Relaxed surfaces of AgSi2AlAsP3 (P1)

Miller indices refer to the conventional cell with roughly a = 5.5 Å, b = 5.5 Å, c = 6.6 Å, alpha = 65.4°, beta = 65.4°, gamma = 90.0°. A slab's termination, or an adsorbate's site, needn't be the most stable one. Unless it was free, the lattice is the bulk crystal's, which may come from another functional.

A (111) slab (3 Ag, 3 Al, 3 As, 9 P and 6 Si atoms), relaxed in r2SCAN with the first 8 atoms held:
24
Lattice="6.5912 0 0 -1.9877 6.3003 0 0 0 24.3269" pbc="T T F"
Ag 2.371 3.066 11.092
P 4.624 4.004 11.152
P 2.165 0.643 11.307
Si -1.968 6.257 11.254
P 5.464 0.707 13.039
Al 5.56 3.09 13.168
As 1.288 3.934 13.235
Si 1.326 6.295 13.165
P 2.474 0.857 7.147
P 4.526 3.704 7.386
Ag -1.601 6.06 7.594
Si 2.605 2.828 7.959
P 1.125 3.957 9.115
Al 3.204 0.041 9.207
Si -1.007 3.195 9.254
As 5.537 0.835 9.381
P 2.283 0.802 15.011
Si 2.388 3.073 15.164
P 4.514 3.887 15.169
Ag 6.386 0.173 15.344
Si -0.686 2.665 16.458
Al 1.75 6.041 16.527
P 1.291 3.696 17.037
As 5.498 0.844 17.789

A (10-1) slab (4 Ag, 4 Al, 4 As, 12 P and 8 Si atoms), relaxed in r2SCAN with the first 12 atoms held:
32
Lattice="5.4953 0 0 2.7071 9.8184 0 0 0 25.925" pbc="T T F"
Al 2.73 3.273 10.903
As 4.233 1.354 11.301
Ag 5.386 9.184 11.687
P 6.908 7.298 11.977
Si 5.524 5.541 12.38
P 1.248 3.661 12.734
Si 5.537 1.817 13.191
P 1.371 0.052 13.631
Al 2.717 7.917 13.898
As 4.219 5.998 14.296
Ag 2.666 4.009 14.682
P 4.188 2.124 14.972
P 4.27 0.621 7.663
Si 3.51 2.743 7.877
As 6.934 6.455 8.154
Ag 5.251 4.421 8.628
Al 5.865 8.561 8.598
P 1.51 2.682 8.948
Si 5.637 0.904 9.402
P 3.884 8.769 9.788
Si 2.624 6.894 10.094
P 4.066 5.217 10.638
Si 2.798 0.395 15.386
P 6.755 8.333 15.821
Si 5.447 6.484 16.228
P 6.563 4.557 16.529
Al 5.418 2.499 16.936
Si 3.033 4.576 17.425
As 1.874 1.059 17.497
Ag 3.061 8.511 17.463
P 4.161 6.39 18.058
P 3.498 2.611 18.403

A (02-1) slab (6 Ag, 6 Al, 6 As, 18 P and 12 Si atoms), relaxed in r2SCAN with the first 16 atoms held:
48
Lattice="5.5263 0 0 0.1034 15.2703 0 0 0 24.1686" pbc="T T F"
P 4.183 7.511 11.03
Ag 2.72 1.837 11.144
P 4.354 3.651 11.14
Al 2.86 5.524 11.108
Si 2.883 9.342 11.179
P 4.11 11.235 11.195
Si 2.855 13.13 11.154
As 4.281 15.012 11.223
P 1.464 13.176 12.945
Al 0.142 11.189 13.023
P 1.288 1.63 13.11
Si 0.034 3.525 13.069
As 1.46 5.407 13.138
Ag 5.528 7.501 13.059
P 1.636 9.316 13.055
Si 0.165 15.007 13.094
P 4.038 11.472 6.657
P 4.663 7.684 7.138
As 4.276 3.497 7.288
P 4.222 15.097 7.37
Ag 3.161 5.813 7.663
Al 3.372 9.496 7.739
Si 3.34 13.089 7.875
Si 3.165 1.704 8.207
Ag 5.228 11.425 8.951
Si 5.531 7.458 9.14
P 1.234 1.821 9.177
Si 0.027 3.761 9.217
P 1.329 5.594 9.241
Al 0.184 15.036 9.216
As 1.418 9.41 9.299
P 1.607 13.123 9.285
P 4.184 3.563 14.91
P 4.401 14.889 14.949
P 4.034 7.291 14.992
Si 2.885 9.203 14.958
As 4.219 11.186 14.992
Al 2.805 1.617 15.055
Si 2.782 5.367 15.102
Ag 2.478 13.103 15.247
Al 0.498 7.286 16.181
Si 0.54 11.223 16.385
Si 0.642 14.81 16.394
Ag 0.505 3.353 16.521
P 1.612 9.318 16.815
P 1.683 5.494 16.995
As 1.781 1.241 17.24
P 1.241 12.966 17.49

A (010) slab (3 Ag, 3 Al, 3 As, 9 P and 6 Si atoms), relaxed in r2SCAN with the first 8 atoms held:
24
Lattice="5.5263 0 0 -2.7182 5.9799 0 0 0 28.3253" pbc="T T F"
As 4.178 1.62 12.09
Si 0.034 5.795 12.627
P 1.288 4.013 13.273
Si 0.062 2.214 13.864
P 1.361 0.432 14.31
Al 2.846 4.555 15.02
P -1.186 2.79 15.65
Ag 2.706 1.073 16.235
As -1.641 4.416 7.326
P 4.053 0.627 8.293
Si 3.086 2.667 8.561
Si -0.042 4.891 8.901
P 1.105 2.975 9.397
Al 0.003 0.989 10.095
P -1.181 5.307 10.807
Ag 2.664 3.522 11.235
As 1.452 5.078 16.968
Si 0.01 3.31 17.487
P 1.172 1.461 18.132
Si 2.739 5.667 18.824
P -1.439 3.851 19.175
Al 3.122 1.723 19.355
Ag 0.191 4.729 20.619
P 4.537 0.448 20.701

A (023) slab (6 Ag, 6 Al, 6 As, 18 P and 12 Si atoms), relaxed in r2SCAN with the first 16 atoms held:
48
Lattice="5.5263 0 0 0.0495 15.3287 0 0 0 24.1221" pbc="T T F"
Ag 5.438 3.948 11.016
P 4.093 1.92 11.071
Al 0.038 7.749 11.147
Si 0.048 11.652 11.144
P 4.327 13.528 11.11
Si 5.483 0.131 11.174
P 4.006 5.92 11.159
As 4.164 9.782 11.199
Ag 2.693 13.59 12.923
P 1.532 7.841 13.018
P 1.348 11.562 12.979
P 1.212 0.233 13.067
Al 2.77 2.062 13.055
As 1.37 4.095 13.106
Si 2.78 5.965 13.052
Si 2.738 9.773 13.082
P 4.511 9.59 6.733
P 3.833 13.039 7.07
P 3.94 2.075 7.242
As 3.997 5.905 7.297
Ag 4.956 15.148 7.577
Si 5.058 11.443 7.83
Si 5.171 7.842 7.852
Al 5.153 3.834 8.072
Ag 3.069 9.6 8.85
Si 2.869 1.965 9.146
As 1.354 0.127 9.228
P 1.403 7.743 9.214
Al 2.851 13.45 9.155
P 1.613 3.889 9.251
Si 2.705 5.842 9.282
P 1.307 11.496 9.266
P 4.14 5.961 14.887
P 4.009 9.728 14.929
Al 5.491 11.602 14.923
Si 0.021 0.372 14.989
P 4.219 2.185 14.975
As 4.281 13.714 14.978
Si 5.498 4.083 15.08
Ag 0.285 7.915 15.199
Si 2.317 13.625 16.07
Al 2.245 6.04 16.391
Si 2.314 9.749 16.378
Ag 2.322 2.299 16.521
P 1.237 0.074 16.817
P 1.359 11.724 16.84
P 0.92 4.264 17.046
As 1.514 8.045 17.597

A (1-10) slab (3 Ag, 3 Al, 3 As, 9 P and 6 Si atoms), relaxed in r2SCAN with the first 8 atoms held:
24
Lattice="6.5687 0 0 2.0058 6.3063 0 0 0 24.3519" pbc="T T F"
P 7.471 5.519 11.101
Si 5.33 6.275 11.195
Al 1.054 3.127 11.272
P 3.279 2.241 11.363
As 4.276 5.4 13.12
Si 4.319 3.059 13.187
Ag 8.458 6.305 13.19
P 6.479 2.432 13.25
P 3.111 2.321 6.68
P 7.72 5.483 7.346
Al 3.592 0.336 7.826
Si 1.544 3.268 7.871
Ag 3.928 3.018 9.025
As 6.459 2.319 9.245
Si 2.038 6.265 9.269
P 4.195 5.549 9.366
P 3.142 2.309 14.94
Si 1.017 3.094 15.129
P 7.513 5.372 15.293
Al 5.28 6.245 15.254
Si 0.438 0.099 16.525
Ag 4.498 3.344 16.647
As 6.782 2.306 17.166
P 4.303 5.678 17.298

A (101) slab (3 Ag, 3 Al, 3 As, 9 P and 6 Si atoms), relaxed in r2SCAN with the first 8 atoms held:
24
Lattice="5.4953 0 0 2.7342 6.0141 0 0 0 28.2147" pbc="T T F"
P 4.051 4.971 12.09
Si 5.483 3.262 12.557
As 4.179 1.394 13.182
Si 2.722 5.566 13.809
P 6.868 3.818 14.272
Al 2.676 1.959 15.058
P 1.194 0.169 15.606
Ag 5.346 4.273 16.125
P 1.62 1.765 7.37
As 4.102 3.985 8.134
Si 2.411 0.096 8.51
Si 5.574 2.247 8.844
P 4.388 0.366 9.386
Al 2.744 4.416 10.128
P 6.684 2.744 10.756
Ag 2.69 0.803 11.142
P 4.03 2.39 16.97
Si 5.453 0.705 17.403
As 6.995 4.777 18.06
Si 2.818 2.947 18.776
P 1.407 1.178 19.111
Al 5.051 5.059 19.422
Ag 5.329 2.078 20.6
P 3.648 3.719 20.697
